Relaxed crystal structures

SiO2 (P42/nmc), relaxed in r2SCAN:
{"group": "P4_2/nmc", "origin": 1, "cell": {"a": 7.044, "c": 6.505}, "sites": [["Si", "2a", 0, 0, 0], ["Si", "8g", 0, 0.2676, 0.3809], ["O", "8g", 0, 0.1816, 0.1514], ["O", "8f", 0.1836, 0.1836, 0.5], ["O", "4d", 0, 0.5, 0.3679]]}

SiO2 (P42/n), relaxed in r2SCAN:
{"group": "P4_2/n", "origin": 1, "cell": {"a": 6.934, "c": 6.445}, "sites": [["Si", "2a", 0, 0, 0], ["Si", "8g", 0.0023, 0.2653, 0.3803], ["O", "8g", 0.0539, 0.1771, 0.1542], ["O", "8g", 0.1586, 0.1978, 0.5542], ["O", "4e", 0, 0.5, 0.368]]}
